Relaxed structures: P-3m1 SrMg2As2(0001) on P-3m1 La2O3(0001)

3 cells of SrMg2As2(0001) on 4 of La2O3(0001), with [01-10] along [11-20]; the film is strained by +2.9% and +2.9% in the plane and −1.6% along its normal. The learned potential PET-MAD placed the film on the substrate, for up to three pairs of terminations. DFT then relaxed up to 6 Å on each side of the interface, with the rest of the substrate held and the rest of the film rigid, and the same atoms of each slab alone.

The interface (18 As, 24 La, 18 Mg, 36 O and 9 Sr atoms), relaxed in r2SCAN+rVV10:
105
Lattice="7.8482 0 0 -3.9241 6.7967 0 0 0 51.84" pbc="T T F"
O -0.001 2.262 6.787
O 3.923 2.262 6.787
O -1.963 5.66 6.787
O 1.961 5.66 6.787
La 1.959 1.127 7.415
La 5.883 1.127 7.415
La -0.003 4.525 7.415
La 3.921 4.525 7.415
O 0.003 0.007 8.95
O 3.927 0.007 8.95
O -1.959 3.405 8.95
O 1.965 3.405 8.95
La -0.003 2.263 10.444
La 3.921 2.263 10.444
La -1.965 5.662 10.444
La 1.959 5.662 10.444
O 1.964 1.134 11.117
O 5.888 1.134 11.117
O 0.002 4.532 11.117
O 3.926 4.532 11.117
O 0 2.266 12.883
O 3.924 2.266 12.883
O -1.962 5.664 12.883
O 1.962 5.664 12.883
La 1.962 1.133 13.541
La 5.886 1.133 13.541
La 0 4.531 13.541
La 3.924 4.531 13.541
O 0 0 15.032
O 3.924 0 15.032
O -1.962 3.398 15.032
O 1.962 3.398 15.032
La 0 2.266 16.523
La 3.924 2.266 16.523
La -1.962 5.664 16.523
La 1.962 5.664 16.523
O 1.962 1.133 17.181
O 5.886 1.133 17.181
O 0 4.531 17.181
O 3.924 4.531 17.181
O 0 2.265 18.855
O 3.909 2.287 19.049
O -1.974 5.64 19.049
O 1.987 5.666 19.05
La 1.899 1.14 19.63
La 5.923 1.183 19.63
La 0.024 4.473 19.63
La 3.923 4.531 19.717
O 7.619 0.35 21.161
O 1.77 3.025 21.162
O -1.545 3.42 21.161
O 3.921 0.002 21.402
O 3.923 4.53 22.184
La 3.646 2.23 22.7
La -0.002 2.265 22.724
La -1.798 5.44 22.701
La 2.07 5.918 22.699
O 1.799 0.837 23.489
O 5.71 1.416 23.489
O 0.333 4.539 23.488
Mg 1.448 0.325 25.398
Mg 5.439 1.976 25.398
Mg 0.952 4.493 25.398
As 3.921 4.531 25.541
As 3.921 -0.001 26.313
As -0.003 2.265 26.343
Sr 2.652 2.298 28.067
Sr -1.362 4.548 28.066
Sr 2.621 6.744 28.067
As 5.228 2.27 29.955
As 1.307 4.527 29.955
As -2.625 6.794 29.955
Mg -0.004 2.265 30.745
Mg 3.92 4.53 30.745
Mg -0.004 6.796 30.745
Mg 5.226 2.264 32.642
Mg 1.302 4.529 32.642
Mg -2.622 6.795 32.642
As -0.005 2.264 33.429
As 3.919 4.53 33.429
As -0.005 6.796 33.429
Sr 2.611 2.264 35.33
Sr -1.313 4.53 35.33
Sr 2.611 6.795 35.33
As 1.304 0 37.229
As 5.228 2.266 37.229
As 1.304 4.531 37.229
Mg -0.004 2.265 38.016
Mg 3.92 4.53 38.016
Mg -0.004 6.796 38.016
Mg 5.226 2.264 39.912
Mg 1.302 4.529 39.912
Mg -2.622 6.795 39.912
As -0.005 2.264 40.7
As 3.919 4.53 40.7
As -0.005 6.796 40.7
Sr 6.533 0 42.578
Sr 2.609 2.266 42.578
Sr -1.315 4.532 42.578
As 5.22 2.265 44.549
As 1.296 4.53 44.549
As -2.628 6.796 44.549
Mg 3.912 0 45.088
Mg -0.012 2.265 45.088
Mg 3.912 4.531 45.088

The strained slab of P-3m1 SrMg2As2(0001) alone (18 As, 18 Mg and 9 Sr atoms), relaxed in r2SCAN+rVV10:
45
Lattice="7.8482 0 0 -3.9241 6.7967 0 0 0 33.6" pbc="T T F"
Mg 1.301 0.001 7.041
Mg 5.225 2.267 7.041
Mg 1.301 4.532 7.041
As -0.007 2.264 7.579
As 3.917 4.529 7.579
As -0.007 6.795 7.579
Sr 2.609 2.262 9.549
Sr -1.315 4.528 9.549
Sr 2.609 6.794 9.549
As 5.225 2.263 11.425
As 1.301 4.529 11.425
As -2.623 6.795 11.425
Mg -0.007 2.265 12.216
Mg 3.917 4.53 12.216
Mg -0.007 6.796 12.216
Mg 5.224 2.264 14.113
Mg 1.3 4.529 14.113
Mg -2.624 6.795 14.113
As -0.007 2.264 14.9
As 3.917 4.53 14.9
As -0.007 6.795 14.9
Sr 2.609 2.264 16.801
Sr -1.315 4.529 16.801
Sr 2.609 6.795 16.801
As 1.301 0 18.701
As 5.226 2.265 18.701
As 1.301 4.531 18.701
Mg -0.007 2.265 19.487
Mg 3.917 4.53 19.487
Mg -0.007 6.796 19.487
Mg 5.224 2.264 21.384
Mg 1.3 4.529 21.384
Mg -2.624 6.795 21.384
As -0.007 2.264 22.171
As 3.917 4.53 22.171
As -0.007 6.795 22.171
Sr 6.531 0 24.049
Sr 2.607 2.266 24.049
Sr -1.317 4.531 24.049
As 5.218 2.265 26.02
As 1.294 4.53 26.02
As -2.63 6.796 26.02
Mg 3.91 0 26.559
Mg -0.014 2.265 26.559
Mg 3.91 4.531 26.559
